Relaxed surfaces of SrCa2Pt (Cmcm)

Miller indices refer to the conventional cell with roughly a = 4.2 Å, b = 13.1 Å, c = 9.4 Å. A slab's termination, or an adsorbate's site, needn't be the most stable one. Unless it was free, the lattice is the bulk crystal's, which may come from another functional.

A (010) slab with O2H added as an adsorbate (Ca16HO2Pt8Sr8), relaxed in r2SCAN with the first 16 atoms held:
35
Lattice="8.4037 0 0 0 9.3543 0 0 0 26.6406" pbc="T T F"
Sr 0 7.016 6.368
Sr 4.202 7.016 6.368
Ca 2.101 0.665 7.49
Ca 6.303 0.665 7.49
Ca 2.101 4.012 7.49
Ca 6.303 4.012 7.49
Pt 2.101 7.016 8.521
Pt 6.303 7.016 8.521
Pt 0 2.339 8.815
Pt 4.202 2.339 8.815
Ca 0 5.321 9.919
Ca 4.202 5.321 9.919
Ca 0 8.711 9.919
Ca 4.202 8.711 9.919
Sr 2.101 2.339 11.096
Sr 6.303 2.339 11.096
Sr 2.092 7.013 13.002
Sr 6.31 7.021 13.041
Ca 4.243 0.633 14.234
Ca 8.363 0.643 14.248
Ca 4.258 4.027 14.216
Ca 8.341 4.047 14.248
Pt 4.166 7.021 15.219
Pt 0.048 7.019 15.276
Pt 2.096 2.347 15.578
Pt 6.297 2.329 15.638
Ca 2.143 5.332 16.548
Ca 2.102 8.694 16.586
Ca 6.255 5.402 16.822
Ca 6.313 8.601 16.789
Sr 4.174 2.307 17.749
Sr 0.006 2.371 17.757
H 8.139 6.62 18.384
O 6.236 7.02 18.363
O 7.367 6.159 18.781

A (010) slab with O2H added as an adsorbate (Ca16HO2Pt8Sr8), relaxed in r2SCAN with the first 16 atoms held:
35
Lattice="8.4037 0 0 0 9.3543 0 0 0 26.6406" pbc="T T F"
Sr 0 7.016 6.368
Sr 4.202 7.016 6.368
Ca 2.101 0.665 7.49
Ca 6.303 0.665 7.49
Ca 2.101 4.012 7.49
Ca 6.303 4.012 7.49
Pt 2.101 7.016 8.521
Pt 6.303 7.016 8.521
Pt 0 2.339 8.815
Pt 4.202 2.339 8.815
Ca 0 5.321 9.919
Ca 4.202 5.321 9.919
Ca 0 8.711 9.919
Ca 4.202 8.711 9.919
Sr 2.101 2.339 11.096
Sr 6.303 2.339 11.096
Sr 2.101 7.116 12.977
Sr 6.303 7.038 13.075
Ca 0.186 4.099 13.993
Ca 4.017 4.099 13.993
Ca 0.008 0.656 14.166
Ca 4.195 0.656 14.166
Pt 6.303 2.583 14.577
Pt 0.068 6.997 15.257
Pt 4.134 6.997 15.257
Pt 2.101 2.315 15.539
Ca 6.303 5.18 16.359
Ca 2.101 5.277 16.596
Ca 2.101 8.709 16.593
Ca 6.303 8.509 16.856
Sr 4.541 2.28 17.729
Sr 8.065 2.281 17.73
O 6.303 0.869 18.03
O 6.302 3.996 18.269
H 6.302 4.512 19.081

A (010) slab with O2H added as an adsorbate (Ca16HO2Pt8Sr8), relaxed in r2SCAN with the first 16 atoms held:
35
Lattice="8.4037 0 0 0 9.3543 0 0 0 26.6406" pbc="T T F"
Sr 0 7.016 6.368
Sr 4.202 7.016 6.368
Ca 2.101 0.665 7.49
Ca 6.303 0.665 7.49
Ca 2.101 4.012 7.49
Ca 6.303 4.012 7.49
Pt 2.101 7.016 8.521
Pt 6.303 7.016 8.521
Pt 0 2.339 8.815
Pt 4.202 2.339 8.815
Ca 0 5.321 9.919
Ca 4.202 5.321 9.919
Ca 0 8.711 9.919
Ca 4.202 8.711 9.919
Sr 2.101 2.339 11.096
Sr 6.303 2.339 11.096
Sr 2.094 6.866 12.997
Sr 6.312 6.855 12.966
Ca 0.041 0.461 14.025
Ca 4.173 0.548 14.042
Ca 0.045 3.949 14.32
Ca 4.119 3.993 14.609
Pt 4.243 7.175 15.079
Pt 8.37 6.871 15.199
Pt 6.385 2.051 15.34
Pt 2.024 1.997 15.408
Ca 6.351 8.634 16.415
Ca 2.077 8.535 16.628
Ca 6.16 5.299 16.742
O 4.211 4.391 16.867
Ca 2.276 5.398 17.041
Sr 4.214 2.246 17.618
Sr 8.389 2.199 17.621
O 2.281 7.166 18.34
H 2.451 7.314 19.269

A (010) slab with H added as an adsorbate (Ca16HPt8Sr8), relaxed in r2SCAN with the first 16 atoms held:
33
Lattice="8.4037 0 0 0 9.3543 0 0 0 26.6406" pbc="T T F"
Sr 0 7.016 6.368
Sr 4.202 7.016 6.368
Ca 2.101 0.665 7.49
Ca 6.303 0.665 7.49
Ca 2.101 4.012 7.49
Ca 6.303 4.012 7.49
Pt 2.101 7.016 8.521
Pt 6.303 7.016 8.521
Pt 0 2.339 8.815
Pt 4.202 2.339 8.815
Ca 0 5.321 9.919
Ca 4.202 5.321 9.919
Ca 0 8.711 9.919
Ca 4.202 8.711 9.919
Sr 2.101 2.339 11.096
Sr 6.303 2.339 11.096
Sr 6.303 7.044 13.039
Sr 2.101 7.01 13.072
Ca 0.006 0.641 14.203
Ca 4.195 0.641 14.202
Ca 4.277 4.054 14.168
Ca 8.329 4.054 14.168
Pt 2.101 2.452 15.325
Pt 4.217 7.033 15.33
Pt 8.389 7.034 15.331
Pt 6.303 2.315 15.628
Ca 2.101 5.336 16.543
Ca 6.303 8.693 16.623
Ca 6.303 5.303 16.684
Ca 2.101 8.714 16.771
Sr 0.157 2.241 17.719
Sr 4.045 2.241 17.719
H 2.101 0.869 18.501

A (010) slab with H added as an adsorbate (Ca16HPt8Sr8), relaxed in r2SCAN with the first 16 atoms held:
33
Lattice="8.4037 0 0 0 9.3543 0 0 0 26.6406" pbc="T T F"
Sr 0 7.016 6.368
Sr 4.202 7.016 6.368
Ca 2.101 0.665 7.49
Ca 6.303 0.665 7.49
Ca 2.101 4.012 7.49
Ca 6.303 4.012 7.49
Pt 2.101 7.016 8.521
Pt 6.303 7.016 8.521
Pt 0 2.339 8.815
Pt 4.202 2.339 8.815
Ca 0 5.321 9.919
Ca 4.202 5.321 9.919
Ca 0 8.711 9.919
Ca 4.202 8.711 9.919
Sr 2.101 2.339 11.096
Sr 6.303 2.339 11.096
Sr 2.132 7.041 13.062
Sr 6.272 7.041 13.062
Ca 0 0.656 14.136
Ca 0 4.042 14.18
Ca 4.202 4.036 14.16
Ca 4.202 0.612 14.352
Pt 0 6.977 15.245
Pt 4.202 7.071 15.397
Pt 2.079 2.366 15.548
Pt 6.324 2.366 15.548
Ca 2.121 5.349 16.59
Ca 6.283 5.349 16.59
Ca 1.881 8.722 16.783
Ca 6.523 8.722 16.783
Sr 4.202 2.353 17.689
Sr 0 2.335 17.751
H 0 9.303 18.061

A (010) slab with H added as an adsorbate (Ca16HPt8Sr8), relaxed in r2SCAN with the first 16 atoms held:
33
Lattice="8.4037 0 0 0 9.3543 0 0 0 26.6406" pbc="T T F"
Sr 0 7.016 6.368
Sr 4.202 7.016 6.368
Ca 2.101 0.665 7.49
Ca 6.303 0.665 7.49
Ca 2.101 4.012 7.49
Ca 6.303 4.012 7.49
Pt 2.101 7.016 8.521
Pt 6.303 7.016 8.521
Pt 0 2.339 8.815
Pt 4.202 2.339 8.815
Ca 0 5.321 9.919
Ca 4.202 5.321 9.919
Ca 0 8.711 9.919
Ca 4.202 8.711 9.919
Sr 2.101 2.339 11.096
Sr 6.303 2.339 11.096
Sr 2.084 7.016 13.053
Sr 6.32 7.016 13.053
Ca 0 0.635 14.268
Ca 4.202 0.644 14.263
Ca 0 4.042 14.268
Ca 4.202 4.034 14.263
Pt 4.202 7.016 15.344
Pt 0 7.016 15.493
Pt 2.097 2.339 15.669
Pt 6.306 2.339 15.669
Ca 2.117 5.351 16.711
Ca 6.287 5.351 16.711
Ca 2.117 8.681 16.711
Ca 6.287 8.681 16.711
H 0 7.016 17.232
Sr 0 2.339 17.817
Sr 4.202 2.339 17.825

A (010) slab with S added as an adsorbate (Ca16Pt8SSr8), relaxed in r2SCAN with the first 16 atoms held:
33
Lattice="8.4037 0 0 0 9.3543 0 0 0 26.6406" pbc="T T F"
Sr 0 7.016 6.368
Sr 4.202 7.016 6.368
Ca 2.101 0.665 7.49
Ca 6.303 0.665 7.49
Ca 2.101 4.012 7.49
Ca 6.303 4.012 7.49
Pt 2.101 7.016 8.521
Pt 6.303 7.016 8.521
Pt 0 2.339 8.815
Pt 4.202 2.339 8.815
Ca 0 5.321 9.919
Ca 4.202 5.321 9.919
Ca 0 8.711 9.919
Ca 4.202 8.711 9.919
Sr 2.101 2.339 11.096
Sr 6.303 2.339 11.096
Sr 6.304 7.076 13.031
Sr 2.104 7.033 13.06
Ca 4.293 4.063 14.13
Ca 8.317 4.063 14.127
Ca 0.02 0.659 14.224
Ca 4.186 0.659 14.225
Pt 2.101 2.533 15.253
Pt 4.237 7.034 15.298
Pt 8.375 7.036 15.296
Pt 6.305 2.304 15.578
Ca 2.101 5.34 16.469
Ca 6.306 5.317 16.619
Ca 6.306 8.704 16.632
Ca 2.104 8.666 16.841
Sr 0.152 2.309 17.783
Sr 4.054 2.304 17.778
S 2.102 0.73 19.047

A (010) slab with S added as an adsorbate (Ca16Pt8SSr8), relaxed in r2SCAN with the first 16 atoms held:
33
Lattice="8.4037 0 0 0 9.3543 0 0 0 26.6406" pbc="T T F"
Sr 0 7.016 6.368
Sr 4.202 7.016 6.368
Ca 2.101 0.665 7.49
Ca 6.303 0.665 7.49
Ca 2.101 4.012 7.49
Ca 6.303 4.012 7.49
Pt 2.101 7.016 8.521
Pt 6.303 7.016 8.521
Pt 0 2.339 8.815
Pt 4.202 2.339 8.815
Ca 0 5.321 9.919
Ca 4.202 5.321 9.919
Ca 0 8.711 9.919
Ca 4.202 8.711 9.919
Sr 2.101 2.339 11.096
Sr 6.303 2.339 11.096
Sr 2.123 7.065 13.042
Sr 6.28 7.065 13.042
Ca 4.202 4.065 14.137
Ca 0 0.686 14.182
Ca 0 4.069 14.151
Ca 4.202 0.637 14.343
Pt 0 6.968 15.187
Pt 4.202 7.063 15.35
Pt 2.097 2.437 15.505
Pt 6.307 2.437 15.505
Ca 2.125 5.366 16.561
Ca 6.278 5.366 16.561
Ca 1.927 8.722 16.807
Ca 6.476 8.722 16.807
Sr 4.202 2.363 17.682
Sr 0 2.391 17.796
S 0 9.089 18.619

A (010) slab with S added as an adsorbate (Ca16Pt8SSr8), relaxed in r2SCAN with the first 16 atoms held:
33
Lattice="8.4037 0 0 0 9.3543 0 0 0 26.6406" pbc="T T F"
Sr 0 7.016 6.368
Sr 4.202 7.016 6.368
Ca 2.101 0.665 7.49
Ca 6.303 0.665 7.49
Ca 2.101 4.012 7.49
Ca 6.303 4.012 7.49
Pt 2.101 7.016 8.521
Pt 6.303 7.016 8.521
Pt 0 2.339 8.815
Pt 4.202 2.339 8.815
Ca 0 5.321 9.919
Ca 4.202 5.321 9.919
Ca 0 8.711 9.919
Ca 4.202 8.711 9.919
Sr 2.101 2.339 11.096
Sr 6.303 2.339 11.096
Sr 2.133 7.016 13.029
Sr 6.271 7.016 13.029
Ca 0 0.633 14.217
Ca 0 4.044 14.217
Ca 4.202 0.628 14.364
Ca 4.202 4.049 14.364
Pt 0 7.016 15.124
Pt 4.202 7.016 15.416
Pt 2.051 2.339 15.67
Pt 6.353 2.339 15.67
Ca 1.993 5.405 16.77
Ca 6.411 5.405 16.77
Ca 1.993 8.626 16.77
Ca 6.411 8.626 16.77
Sr 0 2.339 17.841
Sr 4.202 2.339 17.771
S 0 7.016 18.006

A (010) slab with H added as an adsorbate (Ca16HPt8Sr8), relaxed in RPBE with the first 22 atoms held:
33
Lattice="8.4037 0 0 0 9.3543 0 0 0 26.726" pbc="T T F"
Sr 0 7.016 6.194
Sr 4.202 7.016 6.194
Ca 2.101 0.648 7.389
Ca 6.303 0.648 7.389
Ca 2.101 4.029 7.389
Ca 6.303 4.029 7.389
Pt 2.101 7.016 8.409
Pt 6.303 7.016 8.409
Pt 0 2.339 8.767
Pt 4.202 2.339 8.767
Ca 0 5.316 9.89
Ca 4.202 5.316 9.89
Ca 0 8.716 9.89
Ca 4.202 8.716 9.89
Sr 2.101 2.339 11.121
Sr 6.303 2.339 11.121
Sr 2.101 7.016 13.105
Sr 6.303 7.016 13.105
Ca 0 0.639 14.336
Ca 4.202 0.639 14.336
Ca 0 4.038 14.336
Ca 4.202 4.038 14.336
Pt 4.203 7.022 15.468
Pt 8.403 7.022 15.468
Pt 2.101 2.402 15.614
Pt 6.303 2.315 15.837
Ca 2.101 5.335 16.809
Ca 6.303 8.692 16.817
Ca 6.303 5.282 16.862
Ca 2.101 8.749 16.951
Sr 0.13 2.238 18.025
Sr 4.071 2.238 18.025
H 2.101 0.836 18.782

A (010) slab with H added as an adsorbate (Ca16HPt8Sr8), relaxed in RPBE with the first 22 atoms held:
33
Lattice="8.4037 0 0 0 9.3543 0 0 0 26.726" pbc="T T F"
Sr 0 7.016 6.194
Sr 4.202 7.016 6.194
Ca 2.101 0.648 7.389
Ca 6.303 0.648 7.389
Ca 2.101 4.029 7.389
Ca 6.303 4.029 7.389
Pt 2.101 7.016 8.409
Pt 6.303 7.016 8.409
Pt 0 2.339 8.767
Pt 4.202 2.339 8.767
Ca 0 5.316 9.89
Ca 4.202 5.316 9.89
Ca 0 8.716 9.89
Ca 4.202 8.716 9.89
Sr 2.101 2.339 11.121
Sr 6.303 2.339 11.121
Sr 2.101 7.016 13.105
Sr 6.303 7.016 13.105
Ca 0 0.639 14.336
Ca 4.202 0.639 14.336
Ca 0 4.038 14.336
Ca 4.202 4.038 14.336
Pt 0 6.987 15.399
Pt 4.202 7.066 15.502
Pt 2.085 2.356 15.761
Pt 6.319 2.356 15.761
Ca 2.12 5.348 16.801
Ca 6.283 5.348 16.801
Ca 1.924 8.745 16.961
Ca 6.479 8.745 16.961
Sr 0 2.333 18.026
Sr 4.202 2.353 17.952
H 0 9.273 18.286

A (010) slab with OH added as an adsorbate (Ca16HOPt8Sr8), relaxed in RPBE with the first 22 atoms held:
34
Lattice="8.4037 0 0 0 9.3543 0 0 0 26.726" pbc="T T F"
Sr 0 7.016 6.194
Sr 4.202 7.016 6.194
Ca 2.101 0.648 7.389
Ca 6.303 0.648 7.389
Ca 2.101 4.029 7.389
Ca 6.303 4.029 7.389
Pt 2.101 7.016 8.409
Pt 6.303 7.016 8.409
Pt 0 2.339 8.767
Pt 4.202 2.339 8.767
Ca 0 5.316 9.89
Ca 4.202 5.316 9.89
Ca 0 8.716 9.89
Ca 4.202 8.716 9.89
Sr 2.101 2.339 11.121
Sr 6.303 2.339 11.121
Sr 2.101 7.016 13.105
Sr 6.303 7.016 13.105
Ca 0 0.639 14.336
Ca 4.202 0.639 14.336
Ca 0 4.038 14.336
Ca 4.202 4.038 14.336
Pt 4.205 7.018 15.467
Pt 8.401 7.02 15.466
Pt 2.101 2.406 15.613
Pt 6.303 2.312 15.828
Ca 2.1 5.331 16.804
Ca 6.303 8.691 16.81
Ca 6.304 5.282 16.865
Ca 2.102 8.74 16.944
Sr 4.073 2.235 18.049
Sr 0.127 2.234 18.05
O 2.1 0.799 18.861
H 2.099 0.339 19.718

A (010) slab with OH added as an adsorbate (Ca16HOPt8Sr8), relaxed in RPBE with the first 22 atoms held:
34
Lattice="8.4037 0 0 0 9.3543 0 0 0 26.726" pbc="T T F"
Sr 0 7.016 6.194
Sr 4.202 7.016 6.194
Ca 2.101 0.648 7.389
Ca 6.303 0.648 7.389
Ca 2.101 4.029 7.389
Ca 6.303 4.029 7.389
Pt 2.101 7.016 8.409
Pt 6.303 7.016 8.409
Pt 0 2.339 8.767
Pt 4.202 2.339 8.767
Ca 0 5.316 9.89
Ca 4.202 5.316 9.89
Ca 0 8.716 9.89
Ca 4.202 8.716 9.89
Sr 2.101 2.339 11.121
Sr 6.303 2.339 11.121
Sr 2.101 7.016 13.105
Sr 6.303 7.016 13.105
Ca 0 0.639 14.336
Ca 4.202 0.639 14.336
Ca 0 4.038 14.336
Ca 4.202 4.038 14.336
Pt 0 6.97 15.378
Pt 4.201 7.066 15.485
Pt 2.087 2.371 15.761
Pt 6.318 2.371 15.763
Ca 2.122 5.357 16.79
Ca 6.281 5.357 16.79
Ca 1.913 8.753 16.975
Ca 6.492 8.754 16.976
Sr 4.201 2.363 17.949
Sr 0.003 2.372 18.062
O 0.001 9.289 18.388
H 0 8.776 19.217
